Relaxed structures: Fm-3m NiSi2(111) on P63/mmc Tb(0001)

12 cells of NiSi2(111) on 13 of Tb(0001), with [1-21] along [7-5-20]; the film is strained by −0.4% and −0.4% in the plane and +0.4% along its normal. The learned potential PET-MAD placed the film on the substrate, for up to three pairs of terminations. DFT then relaxed up to 6 Å on each side of the interface, with the rest of the substrate held and the rest of the film rigid, and the same atoms of each slab alone.

The interface (48 Ni, 96 Si and 65 Tb atoms), relaxed in r2SCAN+rVV10:
209
Lattice="-3.6361 12.5959 0 -9.0903 -9.4469 0 0 0 38.4" pbc="T T F"
Tb -9.09 -5.261 7.162
Tb -5.454 -5.261 7.162
Tb -10.909 -2.112 7.162
Tb -7.272 -2.112 7.162
Tb -3.636 -2.112 7.162
Tb -9.09 1.037 7.162
Tb -5.454 1.037 7.162
Tb -1.818 1.037 7.162
Tb -10.908 4.186 7.162
Tb -7.272 4.186 7.162
Tb -3.636 4.186 7.162
Tb -5.454 7.335 7.162
Tb -3.636 10.484 7.162
Tb -9.09 -7.351 9.898
Tb -7.272 -4.202 9.898
Tb -9.09 -1.053 9.898
Tb -5.454 -1.053 9.898
Tb -1.818 -1.053 9.898
Tb -10.908 2.096 9.898
Tb -7.272 2.096 9.898
Tb -3.636 2.096 9.898
Tb -9.09 5.245 9.898
Tb -5.454 5.245 9.898
Tb -1.818 5.245 9.898
Tb -7.272 8.394 9.898
Tb -3.636 8.394 9.898
Tb -9.09 -5.248 12.756
Tb -5.454 -5.248 12.756
Tb -10.908 -2.099 12.756
Tb -7.272 -2.099 12.756
Tb -3.636 -2.099 12.756
Tb -9.09 1.05 12.756
Tb -5.454 1.05 12.756
Tb -1.818 1.05 12.756
Tb -10.908 4.199 12.756
Tb -7.272 4.199 12.756
Tb -3.636 4.199 12.756
Tb -5.454 7.348 12.756
Tb -3.636 10.497 12.756
Tb -7.475 -4.214 15.409
Tb -5.322 -1.217 15.415
Tb -8.992 -0.849 15.424
Tb -9.206 -7.325 15.63
Tb -1.771 -1.171 15.627
Tb -3.564 2.047 15.643
Tb -7.028 2.13 15.594
Tb -10.823 2.191 15.624
Tb -5.444 5.25 15.555
Tb -1.944 5.438 15.598
Tb -7.366 8.186 15.597
Tb -3.612 8.472 15.647
Tb -9.165 5.228 15.65
Tb -7.265 -2.111 18.146
Tb -6.39 -4.769 18.505
Tb -10 -1.548 18.515
Tb -5.41 -0.022 18.51
Tb -10.19 -5.249 18.658
Tb -3.081 -3.077 18.66
Tb -2.06 0.604 18.667
Tb -8.521 1.989 18.658
Tb -4.808 3.225 18.692
Tb -11.154 4.613 18.667
Tb -7.509 5.689 18.694
Tb -4.025 6.799 18.695
Tb -3.129 10.486 18.666
Si -8.671 -3.602 20.332
Si -5.274 -2.588 20.33
Si -7.851 -0.15 20.335
Si -9.644 -7.34 20.498
Si -1.548 -1.558 20.5
Si -10.604 2.562 20.5
Si -6.966 3.612 20.495
Si -3.283 4.733 20.496
Si -6.093 7.362 20.499
Si -4.168 1.117 20.595
Si -9.653 6.187 20.594
Si -2.52 8.403 20.596
Ni -8.144 -5.76 21.163
Ni -4.571 -4.715 21.168
Ni -10.868 -3.144 21.168
Ni -3.669 -1.049 21.163
Ni -9.986 0.473 21.163
Ni -6.359 1.523 21.168
Ni -2.669 2.652 21.244
Ni -12.722 3.137 21.212
Ni -9.076 4.12 21.245
Ni -5.449 5.236 21.201
Ni -4.599 8.936 21.246
Ni -7.267 -2.112 21.312
Si -10.249 -5.221 21.961
Si -6.662 -4.199 21.978
Si -3.084 -3.139 21.962
Si -9.379 -1.592 21.978
Si -5.763 -0.544 21.978
Si -2.111 0.515 21.981
Si -8.469 2.025 21.962
Si -4.841 3.143 21.972
Si -11.207 4.706 21.981
Si -7.567 5.754 21.973
Si -3.941 6.809 21.973
Si -3.03 10.489 21.982
Si -8.166 -5.772 23.492
Si -4.557 -4.726 23.492
Si -10.888 -3.154 23.492
Si -3.651 -1.059 23.491
Si -9.989 0.494 23.492
Si -6.363 1.544 23.492
Si -2.705 2.628 23.535
Si -9.082 4.161 23.536
Si -5.451 5.235 23.516
Si -4.567 8.918 23.536
Si -3.632 12.583 23.525
Si -7.268 -2.113 23.564
Ni -10.284 -5.248 24.3
Ni -6.661 -4.221 24.314
Ni -3.046 -3.155 24.3
Ni -9.396 -1.586 24.314
Ni -5.749 -0.531 24.314
Ni -2.121 0.507 24.294
Ni -12.11 1.034 24.294
Ni -8.479 2.066 24.3
Ni -4.849 3.13 24.288
Ni -11.21 4.717 24.294
Ni -7.573 5.766 24.288
Ni -3.928 6.809 24.287
Si -8.784 -3.684 25.091
Si -5.155 -2.635 25.09
Si -7.877 -0.016 25.091
Si -4.239 1.04 25.088
Si -0.605 2.092 25.08
Si -10.602 2.611 25.081
Si -6.97 3.657 25.076
Si -3.328 4.711 25.076
Si -9.694 6.282 25.088
Si -6.061 7.34 25.077
Si -2.426 8.385 25.087
Si -5.154 11.006 25.082
Si -6.666 -4.211 26.635
Si -9.393 -1.587 26.635
Si -5.757 -0.537 26.635
Si -2.121 0.512 26.635
Si -8.484 2.087 26.635
Si -4.848 3.136 26.635
Si -1.212 4.186 26.635
Si -11.211 4.711 26.635
Si -7.575 5.761 26.635
Si -3.939 6.81 26.635
Si -6.666 9.434 26.635
Si -3.03 10.484 26.635
Ni -8.788 -3.685 27.394
Ni -5.152 -2.636 27.394
Ni -7.879 -0.011 27.394
Ni -4.243 1.038 27.394
Ni -0.607 2.088 27.394
Ni -10.606 2.613 27.394
Ni -6.97 3.662 27.394
Ni -3.334 4.712 27.394
Ni -9.697 6.286 27.394
Ni -6.061 7.336 27.394
Ni -2.425 8.386 27.394
Ni -5.152 11.01 27.394
Si -8.181 -5.785 28.198
Si -7.272 -2.112 28.198
Si -3.636 -1.062 28.198
Si -9.999 0.513 28.198
Si -6.363 1.562 28.198
Si -2.727 2.612 28.198
Si -9.09 4.186 28.198
Si -5.454 5.236 28.198
Si -1.818 6.286 28.198
Si -8.181 7.86 28.198
Si -4.545 8.91 28.198
Si -3.636 12.584 28.198
Si -8.791 -3.685 29.759
Si -5.155 -2.635 29.759
Si -7.882 -0.011 29.759
Si -4.246 1.038 29.759
Si -0.61 2.088 29.759
Si -10.609 2.613 29.759
Si -6.973 3.663 29.759
Si -3.337 4.712 29.759
Si -9.7 6.287 29.759
Si -6.064 7.336 29.759
Si -2.428 8.386 29.759
Si -5.155 11.01 29.759
Ni -8.185 -5.784 30.486
Ni -7.277 -2.11 30.486
Ni -3.64 -1.06 30.486
Ni -10.004 0.514 30.486
Ni -6.367 1.564 30.486
Ni -2.731 2.613 30.486
Ni -9.095 4.188 30.486
Ni -5.458 5.237 30.486
Ni -1.822 6.287 30.486
Ni -8.185 7.862 30.486
Ni -4.549 8.911 30.486
Ni -3.64 12.585 30.486
Si -6.67 -4.211 31.253
Si -9.397 -1.587 31.253
Si -5.761 -0.537 31.253
Si -2.125 0.513 31.253
Si -8.488 2.087 31.253
Si -4.852 3.137 31.253
Si -1.216 4.187 31.253
Si -11.215 4.711 31.253
Si -7.579 5.761 31.253
Si -3.943 6.811 31.253
Si -6.67 9.435 31.253
Si -3.034 10.485 31.253

The strained slab of Fm-3m NiSi2(111) alone (48 Ni and 96 Si atoms), relaxed in r2SCAN+rVV10:
144
Lattice="-3.6361 12.5959 0 -9.0903 -9.4469 0 0 0 24" pbc="T T F"
Si -9.689 -7.362 6.633
Si -8.78 -3.688 6.633
Si -5.144 -2.639 6.633
Si -11.507 -1.064 6.633
Si -7.871 -0.015 6.633
Si -4.235 1.035 6.633
Si -10.598 2.61 6.633
Si -6.962 3.659 6.633
Si -3.326 4.709 6.633
Si -9.689 6.283 6.633
Si -6.053 7.333 6.633
Si -5.144 11.007 6.633
Ni -8.175 -5.788 7.366
Ni -10.902 -3.163 7.366
Ni -7.266 -2.114 7.366
Ni -3.63 -1.064 7.366
Ni -9.993 0.511 7.366
Ni -6.357 1.56 7.366
Ni -2.721 2.61 7.366
Ni -12.72 3.135 7.366
Ni -9.084 4.184 7.366
Ni -5.448 5.234 7.366
Ni -8.175 7.858 7.366
Ni -4.539 8.908 7.366
Si -10.296 -5.263 8.076
Si -6.66 -4.213 8.076
Si -9.387 -1.589 8.076
Si -5.751 -0.539 8.076
Si -2.115 0.51 8.076
Si -12.114 1.035 8.076
Si -8.478 2.085 8.076
Si -4.842 3.135 8.076
Si -11.205 4.709 8.076
Si -7.569 5.759 8.076
Si -3.933 6.808 8.076
Si -6.66 9.433 8.076
Si -8.174 -5.788 9.645
Si -10.901 -3.164 9.645
Si -7.265 -2.114 9.645
Si -3.629 -1.065 9.645
Si -9.992 0.51 9.645
Si -6.356 1.559 9.645
Si -2.72 2.609 9.645
Si -12.719 3.134 9.645
Si -9.083 4.183 9.645
Si -5.447 5.233 9.645
Si -8.174 7.857 9.645
Si -4.538 8.907 9.645
Ni -6.662 -4.213 10.439
Ni -9.389 -1.589 10.439
Ni -5.753 -0.539 10.439
Ni -2.117 0.51 10.439
Ni -8.48 2.085 10.439
Ni -4.844 3.134 10.439
Ni -1.208 4.184 10.439
Ni -11.207 4.709 10.439
Ni -7.571 5.759 10.439
Ni -3.935 6.808 10.439
Ni -6.662 9.432 10.439
Ni -3.026 10.482 10.439
Si -8.784 -3.688 11.221
Si -5.148 -2.638 11.221
Si -7.875 -0.014 11.221
Si -4.239 1.035 11.221
Si -0.603 2.085 11.221
Si -10.602 2.61 11.221
Si -6.966 3.66 11.221
Si -3.33 4.709 11.221
Si -9.693 6.284 11.221
Si -6.057 7.333 11.221
Si -2.421 8.383 11.221
Si -5.148 11.007 11.221
Si -10.294 -5.265 12.775
Si -6.657 -4.215 12.775
Si -9.385 -1.591 12.775
Si -5.748 -0.541 12.775
Si -2.112 0.508 12.775
Si -12.112 1.033 12.775
Si -8.476 2.083 12.775
Si -4.839 3.132 12.775
Si -11.203 4.707 12.775
Si -7.566 5.757 12.775
Si -3.93 6.806 12.775
Si -6.657 9.43 12.775
Ni -9.688 -7.363 13.534
Ni -8.779 -3.689 13.534
Ni -5.143 -2.64 13.534
Ni -11.507 -1.065 13.534
Ni -7.87 -0.015 13.534
Ni -4.234 1.034 13.534
Ni -10.598 2.609 13.534
Ni -6.961 3.658 13.534
Ni -3.325 4.708 13.534
Ni -9.688 6.283 13.534
Ni -6.052 7.332 13.534
Ni -5.143 11.006 13.534
Si -8.172 -5.789 14.338
Si -10.9 -3.165 14.338
Si -7.263 -2.115 14.338
Si -3.627 -1.066 14.338
Si -9.991 0.509 14.338
Si -6.354 1.558 14.338
Si -2.718 2.608 14.338
Si -12.718 3.133 14.338
Si -9.082 4.183 14.338
Si -5.445 5.232 14.338
Si -8.172 7.856 14.338
Si -4.536 8.906 14.338
Si -8.783 -3.689 15.899
Si -5.146 -2.639 15.899
Si -7.874 -0.015 15.899
Si -4.237 1.035 15.899
Si -0.601 2.084 15.899
Si -10.601 2.609 15.899
Si -6.965 3.659 15.899
Si -3.328 4.708 15.899
Si -9.692 6.283 15.899
Si -6.056 7.332 15.899
Si -2.419 8.382 15.899
Si -5.146 11.006 15.899
Ni -8.177 -5.788 16.627
Ni -7.268 -2.114 16.627
Ni -3.632 -1.064 16.627
Ni -9.995 0.51 16.627
Ni -6.359 1.56 16.627
Ni -2.723 2.609 16.627
Ni -9.086 4.184 16.627
Ni -5.45 5.234 16.627
Ni -1.814 6.283 16.627
Ni -8.177 7.858 16.627
Ni -4.541 8.907 16.627
Ni -3.632 12.581 16.627
Si -6.662 -4.215 17.394
Si -9.389 -1.59 17.394
Si -5.753 -0.541 17.394
Si -2.117 0.509 17.394
Si -8.48 2.083 17.394
Si -4.844 3.133 17.394
Si -1.208 4.183 17.394
Si -11.207 4.707 17.394
Si -7.571 5.757 17.394
Si -3.935 6.807 17.394
Si -6.662 9.431 17.394
Si -3.026 10.481 17.394
